Relaxed point defects in BiTaO4 (Pnna)

Each is one defect in a periodic cell, named by the atoms that it adds and removes. Nearby atoms may have rearranged, and its site needn't be the most stable one. Unless it was free, the lattice is the bulk crystal's, which may come from another functional.

C in place of one O atom (Bi16CO63Ta16, charge -2), loosely relaxed in r2SCAN:
96
Lattice="11.3192 0 0 5.6596 0 -9.9692 0 11.8009 0" pbc="T T T"
O 9.318 8.227 -9.967
O 6.502 8.245 -9.867
O 12.182 8.222 -9.833
O 8.987 1.197 -9.613
O 14.613 1.192 -9.608
O 10.855 10.67 -9.497
O 16.505 10.7 -9.458
Bi 12.777 0.035 -8.842
Bi 7.113 0.085 -8.827
Ta 9.252 2.979 -8.755
Ta 14.901 2.992 -8.773
Ta 10.566 8.873 -8.696
Ta 16.213 8.873 -8.701
Bi 7.049 5.921 -8.585
Bi 12.703 5.949 -8.585
O 8.979 4.789 -7.969
O 14.605 4.782 -7.977
O 5.178 7.097 -7.88
O 10.833 7.081 -7.862
O 7.643 2.387 -7.715
O 13.294 2.334 -7.613
O 10.49 2.334 -7.48
O 4.811 2.383 -7.504
O 14.921 9.431 -7.429
O 6.451 9.526 -7.424
O 9.297 9.5 -7.411
O 12.097 9.535 -7.426
O 6.099 4.801 -7.059
O 11.778 4.748 -7.04
O 13.633 7.036 -7.022
O 8.019 7.061 -7.039
Bi 4.236 5.879 -6.378
Bi 9.866 5.906 -6.354
Ta 12.083 2.947 -6.264
Bi 4.39 0.108 -6.162
Ta 6.46 2.894 -6.242
Ta 7.714 8.853 -6.196
Ta 13.384 8.869 -6.192
Bi 9.876 11.734 -6.071
C 6.248 1.036 -5.61
O 11.833 1.11 -5.503
O 8.112 10.529 -5.297
O 13.644 10.54 -5.29
O 10.565 3.545 -4.998
O 4.888 3.599 -5.007
O 7.781 3.573 -5.042
O 13.389 3.573 -5.035
O 3.611 8.097 -4.991
O 9.313 8.093 -4.998
O 6.483 8.142 -4.913
O 12.12 8.129 -4.913
O 10.852 10.597 -4.557
O 3.289 1.147 -4.537
O 9.059 1.103 -4.475
O 5.115 10.543 -4.545
Bi 12.749 0.027 -3.879
Bi 7.051 0.084 -3.882
Ta 3.613 2.939 -3.771
Ta 4.865 8.839 -3.75
Ta 9.265 2.934 -3.743
Ta 10.551 8.819 -3.744
Bi 7.055 5.944 -3.609
Bi 12.728 5.957 -3.612
O 5.166 6.986 -2.95
O 3.279 4.723 -2.938
O 8.973 4.728 -2.935
O 10.844 7.037 -2.898
O 1.988 2.307 -2.574
O 7.646 2.313 -2.584
O 4.824 2.261 -2.46
O 9.282 9.433 -2.457
O 12.1 9.47 -2.478
O 10.492 2.28 -2.428
O 6.408 9.373 -2.442
O 3.621 9.451 -2.437
O 6.102 4.713 -2.121
O 11.759 4.734 -2.115
O 2.326 7.041 -2.01
O 7.977 7.013 -1.994
Bi 4.237 5.839 -1.387
Bi 9.893 5.848 -1.366
Ta 0.781 2.971 -1.274
Ta 6.417 2.952 -1.273
Ta 7.733 8.849 -1.23
Ta 2.07 8.876 -1.222
Bi 9.942 -0.001 -1.114
Bi 4.276 11.789 -1.122
O 0.478 1.201 -0.402
O 6.146 1.171 -0.422
O 8.039 10.648 -0.428
O 2.362 10.674 -0.444
O 4.859 3.64 -0.084
O 7.694 3.65 -0.06
O 2.069 3.687 -0.088
O 10.513 3.651 -0.07
O 9.337 8.2 -0.022

C in place of one O atom (Bi16CO63Ta16), loosely relaxed in r2SCAN:
96
Lattice="11.3192 0 0 5.6596 0 -9.9692 0 11.8009 0" pbc="T T T"
O 10.565 3.671 -9.956
O 7.663 3.519 -9.876
O 6.494 8.154 -9.942
O 12.17 8.185 -9.877
O 9.024 1.146 -9.6
O 14.653 1.166 -9.554
O 16.514 10.621 -9.577
O 10.886 10.64 -9.521
Bi 7.114 11.757 -8.917
Bi 12.79 0.003 -8.841
Ta 9.32 2.93 -8.765
Ta 14.908 2.973 -8.712
Ta 10.556 8.847 -8.742
Ta 16.178 8.867 -8.739
Bi 12.693 5.896 -8.617
Bi 7.002 5.959 -8.527
O 14.606 4.766 -7.955
O 10.786 7.018 -7.953
O 5.134 7.072 -7.876
O 8.869 4.639 -7.833
O 4.994 2.469 -7.575
O 7.827 2.044 -7.495
O 10.568 2.292 -7.467
O 13.389 2.284 -7.539
O 14.872 9.45 -7.516
O 6.431 9.471 -7.531
O 9.276 9.521 -7.49
O 12.068 9.474 -7.457
O 8.022 7.095 -7.062
O 11.788 4.72 -7.041
O 13.606 7.026 -7.043
O 6.089 4.84 -6.89
Ta 6.662 3.003 -6.395
Bi 9.867 5.892 -6.385
Bi 4.133 5.974 -6.345
Ta 12.125 2.931 -6.23
Ta 7.718 8.939 -6.239
Ta 13.362 8.865 -6.219
Bi 9.868 0.027 -6.145
Bi 4.274 0.157 -6.039
O 7.925 10.776 -5.523
O 11.814 1.14 -5.448
O 13.615 10.558 -5.324
C 5.829 1.577 -5.156
O 13.521 3.518 -5.056
O 7.866 3.681 -5.075
O 3.684 8.135 -5.108
O 9.283 8.228 -5.052
O 10.663 3.613 -4.942
O 12.132 8.132 -4.924
O 6.522 8.209 -4.947
O 5.146 2.795 -4.8
O 8.998 1.207 -4.569
O 5.21 10.624 -4.608
O 10.78 10.621 -4.591
O 3.208 1.044 -4.397
Bi 7.089 0.213 -3.812
Ta 10.532 8.845 -3.766
Ta 4.9 8.888 -3.805
Bi 12.649 11.736 -3.842
Ta 9.31 3.003 -3.745
Ta 3.476 2.846 -3.577
Bi 7.095 5.949 -3.641
Bi 12.672 5.938 -3.65
O 3.41 4.737 -3.08
O 5.192 7.029 -3.023
O 10.816 7.023 -2.966
O 8.986 4.747 -2.912
O 7.651 2.337 -2.598
O 3.595 9.448 -2.555
O 1.98 2.321 -2.488
O 6.393 9.413 -2.459
O 9.28 9.442 -2.468
O 12.093 9.483 -2.526
O 10.503 2.283 -2.441
O 4.746 2.25 -2.262
O 6.123 4.719 -2.133
O 2.349 7.038 -2.12
O 11.849 4.758 -2.041
O 7.99 7.027 -2.032
Bi 4.254 5.925 -1.476
Bi 9.895 5.939 -1.355
Ta 6.438 2.968 -1.264
Ta 2.06 8.832 -1.273
Ta 0.685 2.991 -1.169
Ta 7.714 8.849 -1.247
Bi 9.902 -0.001 -1.138
Bi 4.336 11.786 -1.145
O 2.381 10.639 -0.522
O 0.465 1.152 -0.432
O 6.202 1.159 -0.431
O 8.043 10.624 -0.423
O 10.477 3.663 -0.087
O 9.33 8.141 -0.07
O 3.668 8.215 -0.096
O 7.698 3.614 -0.018

C in place of one O atom (Bi16CO63Ta16, charge +2), loosely relaxed in r2SCAN:
96
Lattice="11.3192 0 0 5.6596 0 -9.9692 0 11.8009 0" pbc="T T T"
O 13.4 3.536 -9.955
O 7.745 3.552 -9.944
O 16.249 3.583 -9.923
O 12.114 8.202 -9.932
O 10.597 3.503 -9.846
O 10.839 10.63 -9.569
O 9.024 1.112 -9.479
O 14.684 1.14 -9.5
O 16.53 10.635 -9.494
Bi 12.749 11.8 -8.897
Bi 7.117 11.779 -8.829
Ta 9.219 2.913 -8.674
Ta 14.923 2.977 -8.739
Bi 7.078 6.031 -8.687
Ta 10.509 8.879 -8.713
Ta 16.17 8.863 -8.749
Bi 12.702 5.947 -8.628
O 5.157 7.016 -7.985
O 8.925 4.709 -7.886
O 14.598 4.736 -7.914
O 10.815 7.054 -7.938
O 6.43 9.38 -7.558
O 13.346 2.269 -7.516
O 14.908 9.447 -7.486
O 9.217 9.534 -7.463
O 12.079 9.506 -7.509
O 7.642 2.17 -7.448
O 4.855 2.26 -7.349
O 10.448 2.256 -7.316
O 11.759 4.727 -7.095
O 6.158 4.791 -7.129
O 13.627 7.044 -7.038
O 7.985 7.052 -7.05
Bi 4.189 0.234 -6.351
Bi 9.913 5.859 -6.389
Bi 4.143 6.028 -6.39
Ta 6.457 3.173 -6.313
Ta 7.682 8.806 -6.259
Ta 12.143 2.985 -6.248
Ta 13.34 8.901 -6.222
Bi 9.976 0.218 -6.092
O 7.376 10.793 -5.509
O 11.813 1.192 -5.398
O 13.646 10.626 -5.418
C 6.222 11.396 -5.152
O 7.79 3.691 -5.069
O 13.44 3.613 -5.029
O 10.606 3.68 -4.958
O 3.627 8.132 -5.035
O 12.087 8.226 -4.96
O 9.227 8.427 -5.016
O 5.058 3.341 -4.94
O 6.462 8.109 -4.949
O 5.228 10.52 -4.749
O 3.39 1.147 -4.574
O 8.924 1.247 -4.55
O 10.811 10.748 -4.492
Bi 12.772 11.767 -3.858
Ta 4.892 8.819 -3.763
Ta 3.602 2.934 -3.716
Ta 9.303 3.074 -3.736
Ta 10.546 8.932 -3.734
Bi 7.045 5.918 -3.581
Bi 12.695 5.912 -3.629
Bi 7.428 0.246 -3.189
O 3.365 4.795 -3.049
O 10.82 7.099 -2.955
O 8.954 4.794 -2.912
O 5.196 7.102 -2.865
O 2.008 2.34 -2.581
O 7.589 2.411 -2.623
O 3.638 9.538 -2.525
O 6.46 9.584 -2.524
O 12.135 9.555 -2.534
O 10.477 2.342 -2.424
O 9.312 9.519 -2.42
O 4.768 2.359 -2.336
O 2.363 7.082 -2.122
O 8.006 7.089 -2.082
O 6.12 4.787 -1.976
O 11.833 4.781 -2.013
Bi 4.175 5.932 -1.398
Bi 9.896 6.025 -1.365
Ta 2.062 8.864 -1.269
Ta 0.777 2.961 -1.243
Ta 6.369 3.003 -1.2
Ta 7.689 8.865 -1.244
Bi 4.227 11.781 -1.14
Bi 9.98 11.787 -1.104
O 6.261 1.061 -0.637
O 0.555 1.162 -0.43
O 2.369 10.627 -0.442
O 8.082 10.596 -0.371
O 9.298 8.135 -0.079
O 3.626 8.177 -0.052
O 0.802 8.148 -0.029

C in place of one O atom (Bi16CO63Ta16, charge +4), loosely relaxed in r2SCAN:
96
Lattice="11.3192 0 0 5.6596 0 -9.9692 0 11.8009 0" pbc="T T T"
O 13.413 3.588 -9.962
O 7.68 3.605 -9.929
O 16.227 3.557 -9.913
O 9.417 8.154 -9.93
O 12.202 8.204 -9.822
O 8.992 1.184 -9.588
O 14.694 1.127 -9.504
O 10.909 10.65 -9.484
Bi 7.224 0.153 -8.891
Bi 12.824 0.006 -8.795
Ta 9.329 2.95 -8.706
Ta 14.922 2.955 -8.678
Bi 7.095 5.699 -8.604
Ta 16.04 8.733 -8.576
Ta 10.757 8.906 -8.588
Bi 12.724 5.93 -8.528
O 8.931 4.706 -7.898
O 14.595 4.72 -7.85
O 5.1 7.014 -7.929
O 10.85 7.064 -7.834
O 6.442 9.376 -7.771
O 7.654 2.227 -7.561
O 13.327 2.262 -7.527
O 9.276 9.484 -7.499
O 14.854 9.578 -7.501
O 4.827 2.266 -7.372
O 10.51 2.271 -7.426
O 12.103 9.521 -7.334
O 7.984 7.018 -7.098
O 6.116 4.705 -7.033
O 11.75 4.725 -7.027
O 13.644 7.079 -6.956
Ta 7.734 8.845 -6.426
Bi 4.216 5.805 -6.287
Bi 9.871 5.877 -6.347
Ta 6.424 2.89 -6.231
Ta 12.136 2.969 -6.209
Bi 4.254 0.054 -6.054
Bi 9.966 11.799 -6.094
Ta 13.395 8.838 -6.028
O 7.965 10.628 -5.566
O 6.144 1.15 -5.373
O 11.824 1.159 -5.405
O 13.712 10.651 -5.36
O 3.694 8.203 -5.065
O 9.266 8.165 -5.115
O 7.708 3.544 -4.976
O 4.886 3.618 -4.973
O 10.557 3.558 -4.975
O 13.407 3.626 -4.981
O 6.498 8.234 -5.022
O 12.178 8.266 -4.718
O 9 1.112 -4.54
O 3.316 1.179 -4.507
O 5.205 10.634 -4.542
O 10.842 10.606 -4.512
Bi 7.125 11.721 -3.916
Bi 12.776 0.093 -3.842
Ta 9.245 2.945 -3.784
Ta 5.051 8.797 -3.83
Ta 10.391 8.83 -3.81
Ta 3.622 2.976 -3.693
Bi 7.07 5.872 -3.634
Bi 12.683 5.94 -3.498
O 8.921 4.725 -2.965
O 5.143 7.02 -2.961
O 3.28 4.754 -2.872
O 10.771 7.11 -2.87
O 3.574 9.492 -2.616
O 9.138 9.498 -2.565
O 7.713 2.197 -2.492
O 1.988 2.315 -2.544
O 4.846 2.287 -2.401
O 10.448 2.268 -2.396
O 6.368 9.456 -2.427
O 11.83 9.711 -2.163
O 6.149 4.701 -2.079
O 11.721 4.716 -2.043
O 7.945 7.038 -2.048
O 2.173 7.057 -1.837
Bi 9.784 5.881 -1.368
Bi 9.798 0.272 -1.316
Bi 4.352 5.765 -1.344
Ta 6.495 2.922 -1.238
Ta 0.758 2.969 -1.242
Ta 2.567 8.832 -1.195
Ta 7.73 8.866 -1.224
Bi 4.4 0.041 -1.123
C 11.797 9.483 -0.912
O 0.45 1.069 -0.498
O 8.064 10.627 -0.412
O 2.506 10.658 -0.424
O 6.176 1.182 -0.349
O 9.344 8.1 -0.084
O 10.979 10.151 -0.147
O 4.886 3.64 -0.014

C in place of one O atom (Bi16CO63Ta16, charge +1, atomic moments summing to 0.7 μB), loosely relaxed in r2SCAN:
96
Lattice="11.3192 0 0 5.6596 0 -9.9692 0 11.8009 0" pbc="T T T"
O 10.585 3.698 -9.953
O 7.685 3.536 -9.902
O 6.483 8.176 -9.943
O 12.147 8.185 -9.902
O 9.031 1.156 -9.622
O 16.529 10.632 -9.584
O 14.661 1.159 -9.52
O 10.874 10.636 -9.528
Bi 7.133 11.755 -8.922
Ta 9.341 2.928 -8.778
Bi 12.765 11.798 -8.848
Ta 14.902 2.958 -8.673
Ta 10.543 8.842 -8.744
Ta 16.18 8.893 -8.741
Bi 12.69 5.874 -8.624
Bi 7.017 6.004 -8.572
O 14.6 4.763 -7.937
O 10.797 7.019 -7.946
O 5.142 7.091 -7.897
O 8.854 4.625 -7.83
O 7.844 2.046 -7.527
O 10.588 2.295 -7.48
O 13.403 2.274 -7.508
O 5.01 2.469 -7.545
O 6.443 9.483 -7.531
O 9.284 9.53 -7.478
O 12.085 9.484 -7.48
O 14.917 9.55 -7.483
O 8.032 7.099 -7.08
O 13.644 7.071 -7.101
O 11.805 4.729 -7.018
O 6.098 4.872 -6.941
Ta 6.699 3.057 -6.468
Bi 9.864 5.884 -6.385
Bi 4.161 5.983 -6.366
Ta 12.117 2.93 -6.212
Ta 13.353 8.841 -6.246
Ta 7.72 8.92 -6.246
Bi 9.869 0.034 -6.146
Bi 4.157 11.795 -6.012
O 7.925 10.758 -5.504
O 11.808 1.135 -5.433
O 13.65 10.603 -5.37
C 5.861 1.678 -5.143
O 7.842 3.679 -5.078
O 3.684 8.157 -5.112
O 9.286 8.215 -5.055
O 13.522 3.497 -5.034
O 6.515 8.2 -4.958
O 10.643 3.587 -4.946
O 12.148 8.159 -4.942
O 5.147 2.77 -4.805
O 8.955 1.191 -4.57
O 5.215 10.62 -4.595
O 10.793 10.616 -4.603
O 3.237 1.013 -4.362
Bi 7.053 0.119 -3.82
Ta 4.902 8.839 -3.787
Ta 10.521 8.845 -3.761
Bi 12.635 11.726 -3.827
Ta 9.292 2.977 -3.735
Bi 7.11 5.932 -3.64
Bi 12.687 5.923 -3.641
Ta 3.418 2.815 -3.529
O 3.396 4.717 -3.05
O 5.194 7.027 -3.005
O 10.825 7.027 -2.974
O 8.981 4.743 -2.918
O 7.646 2.33 -2.596
O 3.602 9.433 -2.552
O 1.943 2.277 -2.478
O 6.41 9.45 -2.484
O 9.277 9.454 -2.478
O 12.098 9.483 -2.541
O 10.484 2.28 -2.429
O 4.747 2.277 -2.265
O 6.134 4.722 -2.126
O 11.833 4.747 -2.054
O 2.345 7.027 -2.103
O 8 7.038 -2.039
Bi 4.258 5.898 -1.458
Bi 9.893 5.941 -1.365
Ta 6.451 2.966 -1.258
Ta 2.058 8.832 -1.28
Ta 7.706 8.856 -1.244
Bi 4.333 11.777 -1.156
Bi 9.904 0.022 -1.123
Ta 0.661 3.004 -1.132
O 2.383 10.646 -0.545
O 0.458 1.167 -0.407
O 6.194 1.162 -0.434
O 8.03 10.638 -0.436
O 10.48 3.669 -0.056
O 3.646 8.21 -0.078
O 9.309 8.178 -0.052
O 7.711 3.601 -0.004

C in place of one O atom (Bi16CO63Ta16, charge +3, atomic moments summing to 0.7 μB), loosely relaxed in r2SCAN:
96
Lattice="11.3192 0 0 5.6596 0 -9.9692 0 11.8009 0" pbc="T T T"
O 10.559 3.64 -9.953
O 7.705 3.616 -9.944
O 16.236 3.568 -9.912
O 9.341 8.204 -9.941
O 12.136 8.193 -9.865
O 9.011 1.189 -9.59
O 14.714 1.114 -9.501
O 10.903 10.658 -9.479
Bi 7.232 0.08 -8.931
Bi 12.828 11.793 -8.806
Ta 9.328 2.94 -8.696
Ta 14.929 2.952 -8.689
Ta 16.073 8.747 -8.664
Bi 7.117 5.735 -8.611
Ta 10.7 8.9 -8.613
Bi 12.709 5.919 -8.537
O 5.123 7.003 -8.007
O 8.944 4.708 -7.884
O 14.591 4.721 -7.867
O 10.828 7.058 -7.852
O 6.43 9.366 -7.674
O 7.657 2.249 -7.568
O 14.872 9.585 -7.563
O 13.322 2.264 -7.53
O 9.258 9.492 -7.492
O 4.818 2.282 -7.362
O 10.507 2.26 -7.4
O 12.087 9.5 -7.364
O 6.126 4.71 -7.057
O 7.984 7.011 -7.057
O 11.76 4.725 -7.016
O 13.645 7.079 -6.986
Ta 7.733 8.844 -6.372
Bi 4.234 5.845 -6.344
Bi 9.875 5.887 -6.329
Ta 6.443 2.904 -6.24
Ta 12.133 2.958 -6.205
Bi 4.277 0.057 -6.091
Ta 13.403 8.852 -6.077
Bi 9.988 11.778 -6.048
O 7.997 10.624 -5.51
O 6.16 1.155 -5.387
O 11.844 1.159 -5.367
O 13.717 10.67 -5.414
O 3.72 8.218 -5.123
O 9.315 8.178 -5.106
O 4.905 3.632 -4.963
O 7.731 3.553 -4.995
O 10.565 3.562 -4.958
O 13.414 3.615 -4.981
O 6.515 8.219 -4.964
O 12.216 8.29 -4.73
O 5.217 10.636 -4.571
O 9.003 1.115 -4.526
O 3.348 1.172 -4.518
O 10.876 10.618 -4.439
Bi 7.119 11.745 -3.898
Bi 12.824 0.066 -3.83
Ta 9.252 2.945 -3.76
Ta 5.014 8.821 -3.826
Ta 10.427 8.823 -3.76
Ta 3.633 2.978 -3.708
Bi 7.039 5.878 -3.632
Bi 12.696 5.92 -3.516
O 8.908 4.726 -2.958
O 5.114 7.035 -2.959
O 3.279 4.743 -2.874
O 10.761 7.05 -2.921
O 3.51 9.509 -2.667
O 1.986 2.302 -2.556
O 9.12 9.483 -2.568
O 7.678 2.238 -2.522
O 4.836 2.297 -2.39
O 10.444 2.267 -2.38
O 6.326 9.487 -2.426
O 6.13 4.726 -2.056
O 7.933 7.045 -2.067
O 11.792 9.471 -2.059
O 11.724 4.715 -2.049
O 2.211 7.031 -1.87
Bi 9.79 5.886 -1.378
Bi 9.863 0.199 -1.273
Bi 4.307 5.807 -1.347
Ta 6.481 2.938 -1.234
Ta 0.775 2.969 -1.24
Ta 2.46 8.86 -1.231
Ta 7.694 8.864 -1.234
Bi 4.413 0.046 -1.133
C 11.714 9.294 -0.734
O 0.472 1.104 -0.479
O 2.529 10.714 -0.502
O 8.047 10.632 -0.438
O 6.194 1.191 -0.346
O 9.254 8.113 -0.077
O 7.764 3.59 -0.001
O 11.048 10.29 -0.031

C in place of one O atom (Bi32CO127Ta32, charge -1, atomic moments summing to 0.5 μB), relaxed in r2SCAN:
192
Lattice="11.3192 0 9.9692 -11.3192 0 9.9692 0 -11.8009 9.9692" pbc="T T T"
Bi 4.247 -0.019 3.881
O -3.335 -1.24 4.635
O 2.379 -1.16 4.561
O -2.03 -3.683 4.971
O 0.826 -3.629 5.033
O -0.498 -1.233 5.443
Bi -4.236 -0.01 6.099
Ta -0.78 -2.962 6.229
Bi 1.416 -5.888 6.367
O -0.474 -4.804 7.024
O 0.776 -2.414 7.511
O -4.852 -2.315 7.458
O -2.032 -2.33 7.521
O 3.651 -2.339 7.535
O 0.483 -7.079 7.899
O -3.311 -4.765 7.933
O 2.36 -4.776 7.95
Bi -1.408 -5.926 8.59
Ta 0.771 -8.856 8.723
Ta -3.592 -2.96 8.727
Ta 2.071 -2.97 8.748
Bi -1.404 -0.004 8.844
Bi -7.06 -0.009 8.85
Bi 4.256 -0.024 8.868
Bi 9.917 -0.008 8.866
O -8.953 -1.154 9.532
O -3.295 -1.159 9.531
O 0.476 -10.648 9.55
O 2.375 -1.175 9.558
O 8.031 -1.164 9.553
O -0.824 -8.192 9.897
O -7.667 -3.598 9.946
O -2.009 -3.6 9.949
O 2.022 -8.212 9.999
O -4.837 -3.601 10.025
O 3.664 -3.632 9.966
O 6.49 -3.605 10.015
O 0.842 -3.615 10.066
O -6.125 -1.154 10.41
O -0.459 -1.153 10.394
O 5.202 -1.165 10.421
Bi -9.886 -0.002 11.086
Bi -4.228 -0.004 11.083
Ta -2.06 -8.833 11.203
Ta 3.615 -8.849 11.203
Ta 4.91 -2.958 11.236
Ta -6.421 -2.948 11.226
Ta -0.768 -2.938 11.223
Bi -4.256 -5.9 11.34
Bi 1.4 -5.847 11.341
Bi 7.083 -5.905 11.361
O 3.287 -7.063 12.024
O -2.364 -7.03 12.002
O 5.196 -4.757 12.041
O -6.139 -4.739 12.044
O -0.484 -4.71 12.055
O -3.645 -9.479 12.41
O 2.039 -9.533 12.413
O -0.782 -9.414 12.448
O -4.855 -2.283 12.45
O 4.852 -9.498 12.494
O 9.28 -2.393 12.492
O -10.515 -2.309 12.454
O -7.679 -2.3 12.496
O -2.023 -2.277 12.494
O 0.808 -2.273 12.452
O 3.649 -2.301 12.506
O 6.475 -2.315 12.453
O -5.187 -7.055 12.903
O 6.126 -7.076 12.887
O 0.435 -6.971 12.896
O 8.002 -4.793 12.933
O -8.956 -4.742 12.903
O -3.316 -4.726 12.879
O 2.366 -4.731 12.891
Bi -7.081 -5.9 13.583
Bi -1.429 -5.901 13.58
Bi 4.24 -5.92 13.574
Ta -4.889 -8.853 13.705
Ta 6.442 -8.863 13.706
Ta 0.85 -8.783 13.68
Ta 7.728 -2.953 13.746
Ta -9.256 -2.939 13.733
Ta -3.595 -2.949 13.711
Ta 2.066 -2.943 13.713
Bi -1.303 -11.718 13.832
Bi -1.407 -0.007 13.844
Bi 4.255 -0.008 13.847
O -5.17 -10.659 14.503
O 6.151 -10.655 14.514
O -3.297 -1.156 14.529
O 2.365 -1.157 14.532
C 0.474 -10.608 14.587
O -6.456 -8.213 14.934
O -0.769 -8.179 14.94
O 4.9 -8.197 14.95
O 2.121 -8.105 14.925
O -7.664 -3.611 14.933
O -2.012 -3.594 14.922
O 3.628 -3.613 14.938
O -3.622 -8.198 14.969
O 7.705 -8.208 14.966
O 6.447 -3.653 14.994
O -4.838 -3.603 14.996
O 0.815 -3.602 14.99
O -2.373 -10.641 15.387
O 3.365 -10.638 15.411
O -6.129 -1.163 15.406
O -0.465 -1.156 15.396
O 5.179 -1.167 15.4
Bi 1.467 -11.757 16.14
Bi -4.238 -0.002 16.074
Ta -7.716 -8.853 16.209
Ta 9.263 -8.861 16.205
Ta -2.04 -8.849 16.18
Ta 3.619 -8.838 16.199
Ta -6.417 -2.961 16.214
Ta -0.761 -2.951 16.203
Ta 4.897 -2.966 16.199
Bi -4.237 -5.908 16.33
Bi 1.43 -5.892 16.338
Bi 7.067 -5.899 16.34
O -8 -7.07 17.026
O -2.352 -7.056 17.005
O 3.308 -7.055 17.034
O 8.957 -7.077 17.021
O -6.124 -4.757 17.019
O 5.183 -4.755 17.032
O -0.47 -4.745 17.015
O -9.296 -9.517 17.415
O -3.628 -9.49 17.411
O 2.001 -9.474 17.373
O 7.672 -9.509 17.409
O -4.841 -2.305 17.431
O 0.814 -2.305 17.425
O -6.465 -9.514 17.484
O -0.82 -9.504 17.487
O 4.841 -9.498 17.501
O 10.515 -9.529 17.474
O -2.015 -2.3 17.477
O 3.646 -2.311 17.485
O -5.174 -7.065 17.877
O 0.473 -7.054 17.877
O 6.122 -7.065 17.882
O -3.3 -4.749 17.879
O 2.362 -4.75 17.898
Bi -7.063 -5.911 18.575
Bi -1.413 -5.902 18.559
Bi 4.251 -5.911 18.581
Ta -4.874 -8.859 18.682
Ta 6.426 -8.858 18.696
Ta 0.767 -8.847 18.686
Ta -3.582 -2.956 18.703
Ta 2.072 -2.953 18.699
O -5.174 -10.651 19.503
O 0.491 -10.651 19.484
O 6.144 -10.649 19.518
O -6.457 -8.196 19.905
O -0.799 -8.203 19.908
O 4.854 -8.202 19.921
O -1.994 -3.614 19.893
O -3.63 -8.211 19.967
O 2.029 -8.213 19.955
O 7.674 -8.174 19.953
O 0.831 -3.606 19.985
O -2.341 -10.65 20.362
O 3.311 -10.651 20.371
O -8.002 -10.644 20.36
O 8.962 -10.634 20.361
O -0.471 -1.157 20.397
Bi 1.42 -11.797 21.051
Bi 7.098 -11.797 21.072
Ta -2.054 -8.855 21.183
Ta 3.597 -8.855 21.189
Ta -0.763 -2.96 21.198
Bi 1.414 -5.892 21.329
O -2.349 -7.071 21.995
O 3.306 -7.06 21.999
O -0.471 -4.761 22.001
O -3.631 -9.517 22.39
O 2.02 -9.507 22.397
O -0.804 -9.511 22.461
O 4.848 -9.504 22.466
O 0.483 -7.064 22.87
Bi -1.432 -5.897 23.56
Ta 0.772 -8.849 23.679
O 0.484 -10.652 24.488
O -0.798 -8.216 24.902
O 2.033 -8.212 24.952
O -2.351 -10.655 25.363
O 3.314 -10.652 25.364
Bi 1.423 -11.795 26.044
